Relaxed structures from a DFT study of the aqueous equilibrium [In(H2O)6]³⁺ + C6H6NO6³⁻ ⇌ [In(C6H6NO6)(H2O)3] + 3 H2O; ligand, in any protonation state: nitrilotriacetate

They can include metastable forms and fragments. Learned potentials proposed many of the starting structures.

A dissolved species (6 C, 12 H, 1 In, 1 N and 9 O atoms, singlet), relaxed in B3LYP-D4 in a continuum of water:
29
pbc="F F F"
In -0.316 -0.345 -0.838
N 0.493 0.512 1.243
C 1.032 1.847 0.941
C 1.678 1.919 -0.445
O 1.283 1.069 -1.325
O 2.51 2.808 -0.671
C 1.529 -0.428 1.696
C 1.244 -1.874 1.28
O 0.477 -2.06 0.265
O 1.793 -2.792 1.905
C -0.667 0.559 2.146
C -1.978 0.857 1.414
O -2.032 0.579 0.16
O -2.933 1.307 2.061
H 0.206 2.575 0.932
H 1.755 2.175 1.704
H 1.672 -0.379 2.787
H 2.488 -0.161 1.227
H -0.798 -0.429 2.615
H -0.522 1.291 2.955
O -1.254 0.774 -2.615
O 0.702 -1.505 -2.542
O -1.98 -1.865 -1.305
H -0.638 0.915 -3.354
H -2.025 0.325 -2.999
H 0.776 -2.458 -2.363
H 0.256 -1.434 -3.403
H -1.884 -2.31 -2.163
H -2.869 -1.472 -1.309

A dissolved species (6 C, 10 H, 1 In, 1 N and 8 O atoms, singlet), relaxed in B3LYP-D4 in a continuum of water:
26
pbc="F F F"
In 0.564 1.016 -0.365
N -0.425 -0.939 0.435
C 0.245 -1.218 1.722
C 1.701 -0.741 1.78
O 2.044 0.237 1.012
O 2.466 -1.27 2.593
C -1.84 -0.566 0.611
C -2.006 0.871 1.126
O -1.052 1.71 0.882
O -3.048 1.179 1.713
C -0.198 -1.995 -0.573
C 0.308 -1.506 -1.936
O 0.767 -0.304 -2.04
O 0.297 -2.309 -2.876
H 0.199 -2.288 1.97
H -0.275 -0.674 2.525
H -2.34 -0.604 -0.37
H -2.363 -1.259 1.287
H -1.107 -2.592 -0.731
H 0.578 -2.683 -0.205
O 1.998 2.687 -0.516
O -0.562 2.228 -1.924
H 2.034 3.124 -1.386
H 2.916 2.462 -0.282
H -0.78 3.139 -1.665
H -0.121 2.295 -2.788

A dissolved species (6 C, 12 H, 1 In, 1 N and 9 O atoms, singlet), relaxed in B3LYP-D4 in a continuum of water:
29
pbc="F F F"
In -0.838 -0.468 -0.066
N 1.254 0.684 0.094
C 2.105 -0.136 0.969
C 1.83 -1.635 0.826
O 0.672 -1.985 0.391
O 2.707 -2.439 1.172
C 1.773 0.778 -1.279
C 0.661 0.928 -2.32
O -0.506 0.488 -2.007
O 0.938 1.42 -3.423
C 0.946 2 0.674
C -0.211 1.949 1.675
O -1.057 0.988 1.553
O -0.309 2.847 2.521
H 3.175 0.062 0.797
H 1.889 0.114 2.019
H 2.3 -0.156 -1.529
H 2.494 1.603 -1.385
H 0.623 2.68 -0.13
H 1.829 2.45 1.152
O -2.045 -1.667 1.485
O -2.943 0.303 -0.594
O -1.512 -2.208 -1.405
H -2.69 -2.282 1.098
H -1.285 -3.085 -1.053
H -3.117 0.333 -1.55
H -2.549 -1.108 2.099
H -3.664 -0.225 -0.213
H -2.469 -2.231 -1.573

A dissolved species (6 C, 12 H, 1 In, 1 N and 9 O atoms, singlet), relaxed in B3LYP-D4 in a continuum of water:
29
pbc="F F F"
In 0.958 0.011 0.095
N -1.426 -0.008 -0.133
C -1.962 -0.06 1.236
C -1.087 0.689 2.244
O 0.155 0.845 1.95
O -1.595 1.071 3.308
C -1.75 -1.211 -0.915
C -0.792 -2.372 -0.638
O 0.378 -2.08 -0.191
O -1.163 -3.526 -0.894
C -1.779 1.236 -0.833
C -0.709 1.673 -1.837
O 0.493 1.261 -1.639
O -1.032 2.434 -2.76
H -2.992 0.325 1.283
H -1.986 -1.107 1.574
H -1.646 -0.981 -1.987
H -2.788 -1.538 -0.747
H -1.858 2.053 -0.1
H -2.752 1.154 -1.341
O 2.611 -0.585 -1.393
O 2.353 -1.089 1.56
O 2.44 1.717 0.524
H 3.452 -0.834 -0.975
H 2.831 0.117 -2.029
H 2.548 -2.003 1.293
H 3.216 -0.66 1.685
H 3.338 1.553 0.191
H 2.544 1.918 1.47

A dissolved species (6 C, 12 H, 1 In, 1 N and 9 O atoms, singlet), relaxed in B3LYP-D4 in a continuum of water:
29
pbc="F F F"
In -0.838 -0.46 -0.067
N 1.252 0.691 0.102
C 2.1 -0.132 0.978
C 1.826 -1.631 0.831
O 0.669 -1.98 0.389
O 2.701 -2.435 1.179
C 1.774 0.786 -1.269
C 0.666 0.941 -2.313
O -0.503 0.504 -2.003
O 0.947 1.433 -3.415
C 0.944 2.006 0.682
C -0.221 1.958 1.674
O -1.069 1 1.546
O -0.322 2.857 2.52
H 3.17 0.066 0.811
H 1.88 0.116 2.028
H 2.3 -0.149 -1.52
H 2.498 1.609 -1.372
H 0.63 2.689 -0.122
H 1.825 2.453 1.168
O -2.026 -1.662 1.495
O -2.947 0.301 -0.594
O -1.495 -2.197 -1.421
H -2.493 -2.431 1.126
H -1.312 -3.076 -1.05
H -3.145 0.268 -1.546
H -2.704 -1.141 1.957
H -3.664 -0.192 -0.161
H -2.443 -2.194 -1.635

A dissolved species (6 C, 12 H, 1 In, 1 N and 9 O atoms, singlet), relaxed in B3LYP-D4 in a continuum of water:
29
pbc="F F F"
In -0.837 -0.474 -0.066
N 1.256 0.678 0.086
C 2.109 -0.141 0.961
C 1.831 -1.64 0.825
O 0.671 -1.99 0.394
O 2.707 -2.443 1.174
C 1.771 0.769 -1.288
C 0.657 0.915 -2.328
O -0.509 0.475 -2.011
O 0.931 1.402 -3.433
C 0.949 1.995 0.664
C -0.203 1.945 1.67
O -1.05 0.983 1.554
O -0.297 2.845 2.515
H 3.178 0.055 0.785
H 1.897 0.114 2.011
H 2.299 -0.165 -1.536
H 2.491 1.594 -1.398
H 0.623 2.673 -0.139
H 1.835 2.447 1.138
O -2.053 -1.671 1.482
O -2.941 0.307 -0.591
O -1.522 -2.216 -1.394
H -2.812 -2.149 1.109
H -1.314 -3.092 -1.028
H -3.108 0.355 -1.548
H -2.416 -1.113 2.19
H -3.665 -0.23 -0.226
H -2.477 -2.226 -1.575

A dissolved species with 12 outer waters (6 C, 36 H, 1 In, 1 N and 21 O atoms, singlet), relaxed in B3LYP-D4 in a continuum of water:
65
pbc="F F F"
In -0.396 0.014 -0.025
N 1.634 1.379 0.028
C 2.673 0.514 0.603
C 2.468 -0.957 0.258
O 1.341 -1.313 -0.213
O 3.392 -1.77 0.484
C 1.911 1.754 -1.364
C 0.646 1.908 -2.203
O -0.426 1.35 -1.785
O 0.72 2.532 -3.28
C 1.324 2.534 0.883
C 0.362 2.168 2.013
O -0.347 1.118 1.862
O 0.271 2.909 3.01
H 3.684 0.825 0.295
H 2.639 0.578 1.701
H 2.494 0.955 -1.847
H 2.508 2.677 -1.431
H 0.814 3.303 0.282
H 2.234 2.993 1.302
O -0.957 -1.558 1.55
O -2.556 0.635 0.121
O -1.115 -1.526 -1.511
H -1.077 -2.45 1.141
H -1.035 -2.422 -1.105
H -3.107 0.161 -0.554
H -1.776 -1.287 2.03
H -2.897 0.382 1.015
H -2.069 -1.384 -1.746
O 5.203 -0.948 2.396
H 4.626 -1.286 1.669
H 5.659 -1.73 2.742
O -6.052 -1.792 -2.52
H -6.649 -1.766 -1.755
H -5.982 -2.735 -2.74
O 1.232 -2.085 3.201
H 1.768 -2.633 2.607
H 0.457 -1.83 2.653
O 3.024 3.833 -4.093
H 2.207 3.365 -3.801
H 2.805 4.185 -4.968
O 1.999 -4.244 0.479
H 2.226 -4.701 1.303
H 2.53 -3.413 0.487
O -1.043 2.17 -5.384
H -0.709 1.416 -5.892
H -0.396 2.289 -4.648
O -0.683 -3.769 0.041
H -1.153 -4.616 0.028
H 0.273 -3.981 0.203
O -1.96 1.749 4.355
H -1.196 2.192 3.916
H -2.549 2.468 4.628
O 3.066 -0.157 4.096
H 2.372 -0.78 3.788
H 3.849 -0.395 3.554
O -3.6 -0.652 -2.003
H -4.479 -1.056 -2.191
H -3.46 0.095 -2.635
O -3.033 -0.172 2.686
H -2.687 0.522 3.305
H -3.879 -0.468 3.052
O -2.778 1.606 -3.253
H -2.383 1.728 -4.143
H -1.98 1.569 -2.677
